Relaxed point defects in Mg4TeSe2S (P-4m2)

Each is one defect in a periodic cell, named by the atoms that it adds and removes. Nearby atoms may have rearranged, and its site needn't be the most stable one. Unless it was free, the lattice is the bulk crystal's, which may come from another functional.

One S vacancy (Mg24S5Se12Te6, charge +2), relaxed in r2SCAN+rVV10:
47
Lattice="4.257 -8.5141 0 8.5141 8.5141 0 0 4.257 11.8033" pbc="T T T"
Te 8.504 0.032 0.041
Te 8.515 4.302 0
Te 4.242 -0.022 0.116
Mg 4.263 -6.416 1.657
Mg 4.274 -2.239 1.712
Mg 8.493 -2.179 1.663
Mg 4.271 2.211 1.689
Mg 8.487 2.198 1.712
Mg 8.519 6.43 1.703
Se 2.111 -2.151 3.191
Se 6.398 -2.123 3.166
Se 6.373 2.115 3.177
Se 2.106 2.186 3.16
Se 10.668 2.151 3.161
Se 6.39 6.344 3.155
Mg 2.715 0.027 4.221
Mg 10.075 -0.011 4.232
Mg 6.426 -4.217 4.622
Mg 6.391 -0.009 4.61
Mg 6.351 4.222 4.609
Mg 10.643 4.248 4.64
S 4.269 -4.128 5.844
S 8.5 4.118 5.839
S 4.339 0.052 5.948
S 4.264 4.257 5.89
S 8.445 -0.056 5.951
Mg 4.284 -2.063 7.175
Mg 8.474 2.056 7.179
Mg 4.303 2.188 7.189
Mg 4.24 6.323 7.194
Mg 0.024 2.752 7.561
Mg 8.488 5.757 7.55
Se 6.384 -2.172 8.622
Se 2.171 2.107 8.62
Se 10.62 2.143 8.603
Se 10.655 6.363 8.608
Se 6.396 2.171 8.653
Se 6.357 6.373 8.656
Mg 6.375 -0.011 10.028
Mg 2.105 -0.021 10.089
Mg 2.224 4.249 10.114
Mg 6.424 8.528 10.079
Mg 6.33 4.245 10.185
Mg 10.622 4.252 10.157
Te 8.514 0.006 11.717
Te 0.036 4.241 11.747
Te 4.257 -0.039 11.751

One S vacancy (Mg24S5Se12Te6, charge -2), relaxed in r2SCAN+rVV10:
47
Lattice="4.257 -8.5141 0 8.5141 8.5141 0 0 4.257 11.8033" pbc="T T T"
Te 4.215 -4.234 0.061
Te 4.265 -0.044 0.074
Te 8.539 4.219 0.069
Mg 4.4 2.189 1.65
Mg 8.444 -2.133 1.662
Mg 8.499 6.412 1.743
Mg 4.267 -6.409 1.763
Mg 8.66 2.063 1.824
Mg 4.126 -2.116 1.888
Se 2.247 2.173 2.988
Se 6.308 6.342 3.053
Se 6.359 -2.162 3.181
Se 6.463 2.144 3.182
Se 2.004 -1.998 3.356
Se 10.749 1.992 3.355
Mg 6.366 -4.366 4.629
Mg 6.396 -0.01 4.615
Mg 6.413 4.325 4.641
Mg 10.622 4.253 4.665
Mg 1.931 0.368 4.918
Mg 6.627 8.186 4.968
S 4.251 -4.149 5.876
S 4.297 0.03 5.873
S 8.487 -0.044 5.894
S 8.505 4.156 5.927
S 4.256 4.256 5.898
Mg 0.328 1.997 6.811
Mg 8.209 6.524 6.869
Mg 4.197 -2.063 7.14
Mg 8.556 2.046 7.169
Mg 4.175 2.122 7.168
Mg 4.285 6.381 7.192
Se 10.823 2.079 8.437
Se 10.489 6.454 8.473
Se 6.338 -2.128 8.616
Se 6.379 2.107 8.601
Se 2.164 2.176 8.764
Se 6.318 6.32 8.756
Mg 10.646 4.255 9.859
Mg 6.471 8.545 10.012
Mg 2.109 -0.023 10.066
Mg 6.326 -0.005 10.065
Mg 6.37 4.186 10.12
Mg 2.136 4.305 10.135
Te 8.537 0.036 11.683
Te 8.575 4.269 11.746
Te 12.699 4.276 11.752

One Se vacancy (Mg24S6Se11Te6, charge +2), relaxed in r2SCAN+rVV10:
47
Lattice="4.257 -8.5141 0 8.5141 8.5141 0 0 4.257 11.8033" pbc="T T T"
Te 8.529 0.067 0.053
Te 8.51 4.196 0.059
Mg 3.521 -6.413 1.178
Mg 4.993 2.168 1.187
Mg 8.549 -2.083 1.744
Mg 8.473 6.359 1.731
Mg 4.256 -2.147 1.771
Mg 8.512 2.124 1.876
Se 2.108 -2.141 3.163
Se 6.395 -2.114 3.171
Se 6.387 6.388 3.195
Se 6.366 2.138 3.266
Se 10.663 2.121 3.257
Mg 6.391 -0.016 4.649
Mg 10.64 -0.039 4.644
Mg 6.404 4.299 4.647
Mg 10.617 4.273 4.64
Mg 6.403 -3.806 5.002
Mg 2.104 -0.425 4.969
S 4.232 -4.238 5.914
S 4.256 -0.01 5.922
S 8.52 -0.022 5.89
S 4.293 4.253 5.938
S 8.513 4.278 5.913
S 8.485 8.507 5.95
Mg 8.514 2.119 7.134
Mg 4.261 2.122 7.21
Mg 4.354 6.41 7.212
Mg 8.507 10.657 7.193
Mg 4.228 -2.128 7.26
Mg 8.455 6.357 7.252
Se 6.418 -2.153 8.539
Se 2.119 2.14 8.59
Se 6.407 2.107 8.58
Se 10.629 2.134 8.569
Se 10.615 6.412 8.635
Se 6.387 6.372 8.722
Mg 6.392 -0.037 9.972
Mg 10.596 4.229 10.025
Mg 2.152 4.274 10.004
Mg 2.084 0.052 10.064
Mg 6.42 4.178 10.081
Mg 6.418 8.576 10.061
Te 4.282 0.062 11.737
Te 8.482 0.119 11.737
Te 8.526 12.666 11.711
Te 4.238 4.188 11.78

One Se vacancy (Mg24S6Se11Te6, charge -2), relaxed in r2SCAN+rVV10:
47
Lattice="4.257 -8.5141 0 8.5141 8.5141 0 0 4.257 11.8033" pbc="T T T"
Te 4.241 -8.399 0.022
Te 4.268 -4.217 0.039
Te 4.273 0.033 0.093
Te 8.501 4.295 0.062
Mg 8.447 -2.21 1.718
Mg 4.256 -2.11 1.837
Mg 8.505 2.117 1.759
Mg 3.747 2.186 1.85
Mg 8.566 6.497 1.75
Mg 4.777 -6.301 1.87
Se 6.248 2.082 3.116
Se 10.768 2.185 3.114
Se 6.37 6.388 3.122
Se 6.399 -2.368 3.263
Se 2.113 -1.873 3.278
Mg 6.382 -0.102 4.55
Mg 10.63 0.029 4.565
Mg 6.386 4.229 4.561
Mg 10.637 4.36 4.553
Mg 2.124 3.637 4.734
Mg 2.121 0.538 4.82
S 8.506 0.012 5.85
S 8.511 4.227 5.84
S 4.182 -4.199 5.864
S 4.351 -0.074 5.902
S 4.331 4.315 5.87
S 8.406 8.415 5.9
Mg 0.238 2.119 6.963
Mg 4.059 2.125 6.991
Mg 8.486 6.332 7.149
Mg 4.261 6.399 7.143
Mg 4.269 -2.15 7.168
Mg 8.517 2.123 7.164
Se 6.318 2.148 8.533
Se 10.73 2.13 8.518
Se 6.403 -2.153 8.642
Se 6.38 6.371 8.64
Se 10.621 6.376 8.625
Se 2.148 2.1 8.741
Mg 6.356 0.048 10.035
Mg 10.664 4.213 10.046
Mg 6.426 8.554 10.032
Mg 2.131 -0.038 10.142
Mg 6.337 4.222 10.079
Mg 2.154 4.235 10.153
Te 4.266 8.476 11.731
Te 8.509 4.226 11.797

One Te vacancy (Mg24S6Se12Te5, charge +2), relaxed in r2SCAN+rVV10:
47
Lattice="4.257 -8.5141 0 8.5141 8.5141 0 0 4.257 11.8033" pbc="T T T"
Te 4.142 -0.068 0.034
Te 8.657 0.063 0.024
Te 4.264 4.254 0.002
Mg 4.268 -2.28 1.664
Mg 8.512 -2.137 1.715
Mg 4.271 2.13 1.725
Mg 8.491 2.28 1.652
Mg 4.258 -6.072 2.162
Mg 8.511 6.081 2.15
Se 6.377 -2.165 3.128
Se 6.404 2.157 3.144
Se 2.209 -2.153 3.243
Se 10.547 2.164 3.231
Se 2.199 2.106 3.259
Se 6.315 6.401 3.264
Mg 6.395 -0.014 4.539
Mg 6.454 -4.23 4.662
Mg 2.164 -0.021 4.688
Mg 10.599 0.033 4.671
Mg 6.34 4.226 4.677
Mg 10.625 4.256 4.745
S 8.502 8.517 5.848
S 4.293 -4.274 5.879
S 4.313 -0.011 5.868
S 8.471 -0.002 5.88
S 8.475 4.269 5.935
S 4.263 4.25 5.983
Mg 4.291 -2.133 7.097
Mg 8.444 2.1 7.141
Mg 8.447 6.428 7.142
Mg 8.538 10.628 7.108
Mg 4.317 2.073 7.155
Mg 4.295 6.423 7.163
Se 10.644 2.084 8.515
Se 10.647 6.435 8.514
Se 6.385 -2.096 8.574
Se 2.143 2.048 8.558
Se 6.385 2.149 8.683
Se 6.388 6.377 8.671
Mg 2.525 4.234 9.692
Mg 10.268 4.257 9.668
Mg 2.134 -0.027 10.071
Mg 6.426 -0.004 10.069
Mg 6.349 8.532 10.053
Mg 6.392 4.264 10.165
Te 4.267 -0.267 11.778
Te 8.507 8.784 11.768

One Te vacancy (Mg24S6Se12Te5, charge -2), relaxed in r2SCAN+rVV10:
47
Lattice="4.257 -8.5141 0 8.5141 8.5141 0 0 4.257 11.8033" pbc="T T T"
Te 4.26 4.252 0.001
Te 4.25 -4.628 0.054
Te 8.523 4.624 0.063
Mg 4.257 -7.059 1.702
Mg 4.21 -2.323 1.665
Mg 8.54 -2.056 1.685
Mg 4.224 2.045 1.693
Mg 8.554 2.306 1.653
Mg 8.526 7.061 1.705
Se 6.375 -2.136 3.111
Se 6.396 2.104 3.11
Se 2.158 -2.164 3.199
Se 2.164 2.15 3.201
Se 10.612 2.182 3.178
Se 6.351 6.364 3.178
Mg 10.656 0.02 4.539
Mg 6.395 -4.249 4.618
Mg 2.136 -0.01 4.583
Mg 6.388 -0.021 4.587
Mg 6.371 4.239 4.574
Mg 10.646 4.258 4.647
S 4.274 -4.255 5.926
S 4.285 -0.012 5.899
S 8.515 -0.003 5.874
S 8.474 4.249 5.904
S 4.277 4.254 5.909
S 8.507 8.517 5.883
Mg 4.264 -2.138 7.248
Mg 4.262 2.116 7.191
Mg 8.501 2.116 7.188
Mg 4.29 6.395 7.188
Mg 8.499 6.393 7.176
Mg 8.529 10.636 7.23
Se 6.438 -2.141 8.612
Se 2.167 2.103 8.628
Se 10.614 2.143 8.603
Se 10.603 6.403 8.611
Se 6.382 2.121 8.674
Se 6.398 6.395 8.681
Mg 6.353 -0.059 10.087
Mg 2.125 -0.008 10.092
Mg 1.478 4.242 10.145
Mg 11.303 4.285 10.142
Mg 6.428 8.578 10.086
Mg 6.383 4.256 10.169
Te 4.034 4.142 11.739
Te 8.737 4.36 11.729

One Mg vacancy (Mg23S6Se12Te6, charge -2), loosely relaxed in r2SCAN+rVV10:
47
Lattice="4.257 -8.5141 0 8.5141 8.5141 0 0 4.257 11.8033" pbc="T T T"
Te 8.524 4.293 0.001
Te 4.253 -8.326 0.089
Te 4.256 -4.438 0.086
Mg 4.239 -2.253 1.653
Mg 8.509 -2.126 1.715
Mg 8.531 6.515 1.653
Mg 4.184 2.108 1.774
Mg 8.581 2.154 1.774
Se 2.128 -2.123 3.172
Se 6.377 -2.127 3.171
Se 2.118 2.134 3.184
Se 6.382 2.132 3.172
Se 10.645 2.133 3.182
Se 6.388 6.392 3.165
Mg 6.386 -4.311 4.576
Mg 6.376 -0.004 4.611
Mg 2.138 0.05 4.562
Mg 10.638 0.06 4.57
Mg 10.638 4.215 4.56
Mg 6.39 4.269 4.606
S 4.255 -4.246 5.9
S 4.262 -0.013 5.91
S 8.504 -0.014 5.902
S 4.267 4.277 5.903
S 8.506 4.274 5.903
S 8.514 8.501 5.892
Mg 8.521 2.132 7.15
Mg 8.525 10.638 7.139
Mg 4.256 -2.139 7.191
Mg 4.246 2.133 7.156
Mg 4.244 6.388 7.191
Mg 8.532 6.396 7.177
Se 6.387 -2.138 8.634
Se 2.128 2.126 8.612
Se 6.388 2.119 8.601
Se 10.65 2.137 8.6
Se 6.391 6.391 8.621
Se 10.641 6.386 8.632
Mg 2.228 0.014 10.14
Mg 6.279 0.005 10.135
Mg 2.03 4.235 10.145
Mg 6.376 4.245 10.078
Mg 10.75 4.249 10.137
Mg 6.403 8.531 10.082
Te 4.254 4.226 11.802
Te 8.516 4.276 11.788
Te 4.257 8.501 11.786

One interstitial S atom (Mg24S7Se12Te6, charge -2), relaxed in r2SCAN+rVV10:
49
Lattice="4.257 -8.5141 0 8.5141 8.5141 0 0 4.257 11.8033" pbc="T T T"
Te 4.27 -4.224 0.022
Te 4.369 -0.035 0.047
Te 8.461 4.214 0.113
Mg 4.378 2.187 1.6
Mg 4.175 -6.379 1.669
Mg 8.489 -2.171 1.676
Mg 8.529 6.434 1.717
Mg 4.264 -2.138 1.807
Mg 8.494 2.066 1.79
Se 2.163 2.13 2.695
Se 6.366 6.382 3.086
Se 6.427 -2.218 3.18
Se 2.102 -2.036 3.179
Se 6.383 2.11 3.227
Se 10.62 2.137 3.213
Mg 6.391 -4.431 4.628
Mg 6.422 -0.091 4.626
Mg 10.612 -0.056 4.611
Mg 2.168 0.174 4.629
Mg 6.406 4.307 4.615
Mg 10.585 4.337 4.612
S 4.076 -4.125 5.881
S 4.438 -0.142 5.927
S 8.523 0.004 5.903
S 2.137 2.128 5.895
S 8.496 4.238 5.903
S 4.419 4.444 5.916
S 8.359 8.332 5.885
Mg 8.506 2.115 7.149
Mg 8.68 10.639 7.132
Mg 4.256 -2.148 7.2
Mg 4.084 2.138 7.172
Mg 8.477 6.342 7.188
Mg 4.294 6.432 7.222
Se 10.684 2.125 8.524
Se 6.353 2.116 8.555
Se 6.405 -2.17 8.675
Se 6.404 6.381 8.703
Se 10.607 6.415 8.656
Se 2.1 2.138 9.09
Mg 6.339 0.003 10.021
Mg 6.392 4.199 10.039
Mg 10.621 4.229 9.981
Mg 6.469 8.568 10.025
Mg 2.089 -0.054 10.222
Mg 2.155 4.32 10.264
Te 8.543 0.047 11.658
Te 8.523 4.249 11.779
Te 12.661 4.267 11.781

One interstitial Se atom (Mg24S6Se13Te6, charge -2), loosely relaxed in r2SCAN+rVV10:
49
Lattice="4.257 -8.5141 0 8.5141 8.5141 0 0 4.257 11.8033" pbc="T T T"
Te 4.273 -4.237 0.016
Te 4.374 -0.027 0.045
Te 8.459 4.203 0.115
Mg 4.391 2.19 1.6
Mg 4.165 -6.381 1.668
Mg 8.499 -2.165 1.659
Mg 8.52 6.435 1.691
Mg 4.264 -2.141 1.775
Mg 8.493 2.068 1.806
Se 2.164 2.129 2.653
Se 6.427 -2.188 3.147
Se 2.099 -2.063 3.143
Se 6.369 6.382 3.069
Se 6.384 2.117 3.237
Se 10.62 2.13 3.221
Mg 6.39 -4.363 4.58
Mg 6.431 -0.086 4.626
Mg 10.605 -0.07 4.605
Mg 2.178 0.107 4.585
Mg 6.412 4.322 4.611
Mg 10.572 4.333 4.607
S 4.048 -4.107 5.88
S 4.463 -0.159 5.931
S 8.526 0.007 5.904
Se 2.136 2.129 5.894
S 8.493 4.233 5.904
S 4.44 4.471 5.916
S 8.338 8.306 5.885
Mg 8.505 2.114 7.141
Mg 4.256 -2.15 7.211
Mg 4.147 2.138 7.223
Mg 8.469 6.331 7.193
Mg 4.301 6.442 7.229
Mg 8.612 10.638 7.172
Se 10.657 2.125 8.55
Se 6.38 2.112 8.582
Se 6.41 -2.176 8.677
Se 6.405 6.379 8.714
Se 10.601 6.42 8.656
Se 2.096 2.139 9.132
Mg 6.345 -0.016 10.031
Mg 10.613 4.245 9.985
Mg 6.468 8.558 10.037
Mg 6.4 4.204 10.051
Mg 2.086 -0.061 10.231
Mg 2.155 4.328 10.278
Te 8.545 0.048 11.661
Te 8.526 4.26 11.786
Te 12.655 4.276 11.774

One interstitial Te atom (Mg24S6Se12Te7, charge -2), relaxed in r2SCAN+rVV10:
49
Lattice="4.257 -8.5141 0 8.5141 8.5141 0 0 4.257 11.8033" pbc="T T T"
Te 3.855 -4.009 0.006
Te 2.134 2.13 0.024
Te 4.666 -0.239 0.069
Mg 4.23 -6.431 1.556
Mg 4.269 2.197 1.597
Mg 8.561 -1.947 1.788
Mg 8.493 2.101 1.767
Mg 8.455 6.207 1.763
Mg 4.256 -2.152 1.887
Se 6.362 2.105 3.2
Se 10.657 2.125 3.163
Se 6.438 -2.162 3.274
Se 2.058 -2.097 3.255
Se 6.391 6.379 3.296
Se 2.118 2.159 3.46
Mg 10.69 0.032 4.63
Mg 6.369 4.213 4.637
Mg 10.617 4.248 4.6
Mg 2.102 0.027 4.709
Mg 6.363 -0.023 4.663
Mg 6.421 -4.248 4.778
S 8.546 0.008 5.826
S 4.194 -4.217 5.863
S 4.246 0.007 5.913
S 8.5 4.234 5.886
S 4.329 4.239 5.962
S 8.491 8.506 5.959
Mg 4.254 -2.119 7.136
Mg 8.485 2.086 7.112
Mg 4.277 6.409 7.117
Mg 8.55 10.699 7.087
Mg 4.251 2.111 7.193
Mg 8.496 6.358 7.155
Se 6.398 -2.115 8.377
Se 10.646 2.129 8.445
Se 6.411 2.056 8.585
Se 2.1 2.205 8.581
Se 6.39 6.391 8.597
Se 10.623 6.382 8.573
Mg 1.967 0.045 9.976
Mg 6.509 4.207 9.991
Mg 10.608 4.196 9.97
Mg 6.433 8.585 9.984
Mg 6.331 0.017 10.257
Mg 2.215 4.24 10.263
Te 8.783 0.381 11.793
Te 8.576 4.359 11.766
Te 8.449 8.385 11.791
Te 8.26 12.39 11.77

Te in place of one Mg atom (Mg23S6Se12Te7, charge +4), loosely relaxed in r2SCAN+rVV10:
48
Lattice="4.257 -8.5141 0 8.5141 8.5141 0 0 4.257 11.8033" pbc="T T T"
Te 4.259 -3.96 0.033
Te 8.508 0.036 0.013
Te 4.266 4.211 0.011
Te 8.524 8.269 0.03
Te 4.259 -6.377 1.583
Mg 4.38 2.023 1.654
Mg 8.403 2.221 1.652
Mg 8.514 -2.129 1.765
Mg 8.467 6.271 2.037
Mg 4.286 -1.998 2.068
Se 2.176 2.111 3.158
Se 6.39 2.135 3.185
Se 10.597 2.147 3.165
Se 2.112 -2.128 3.296
Se 6.457 -2.105 3.263
Se 6.31 6.373 3.266
Mg 6.39 -4.191 4.704
Mg 10.64 -0.064 4.718
Mg 6.428 0.041 4.673
Mg 6.346 4.229 4.679
Mg 2.094 -0.042 4.753
Mg 10.661 4.301 4.756
S 4.277 -4.277 5.906
S 4.26 0.029 5.861
S 8.533 0.039 5.924
S 4.232 4.214 5.919
S 8.504 4.236 5.882
S 8.494 8.544 5.926
Mg 4.263 -2.109 7.11
Mg 4.26 6.381 7.119
Mg 8.505 6.377 7.137
Mg 4.258 2.109 7.17
Mg 8.517 2.145 7.173
Mg 8.507 10.654 7.192
Se 6.372 -2.109 8.583
Se 2.129 2.122 8.613
Se 6.385 2.12 8.597
Se 10.64 2.15 8.617
Se 6.379 6.371 8.581
Se 10.663 6.389 8.583
Mg 2.038 -0.016 9.943
Mg 6.498 0.005 9.946
Mg 2.211 4.28 9.916
Mg 6.336 8.507 9.94
Mg 6.43 4.248 9.961
Mg 10.54 4.278 9.959
Te 4.263 4.058 11.754
Te 8.479 8.694 11.762
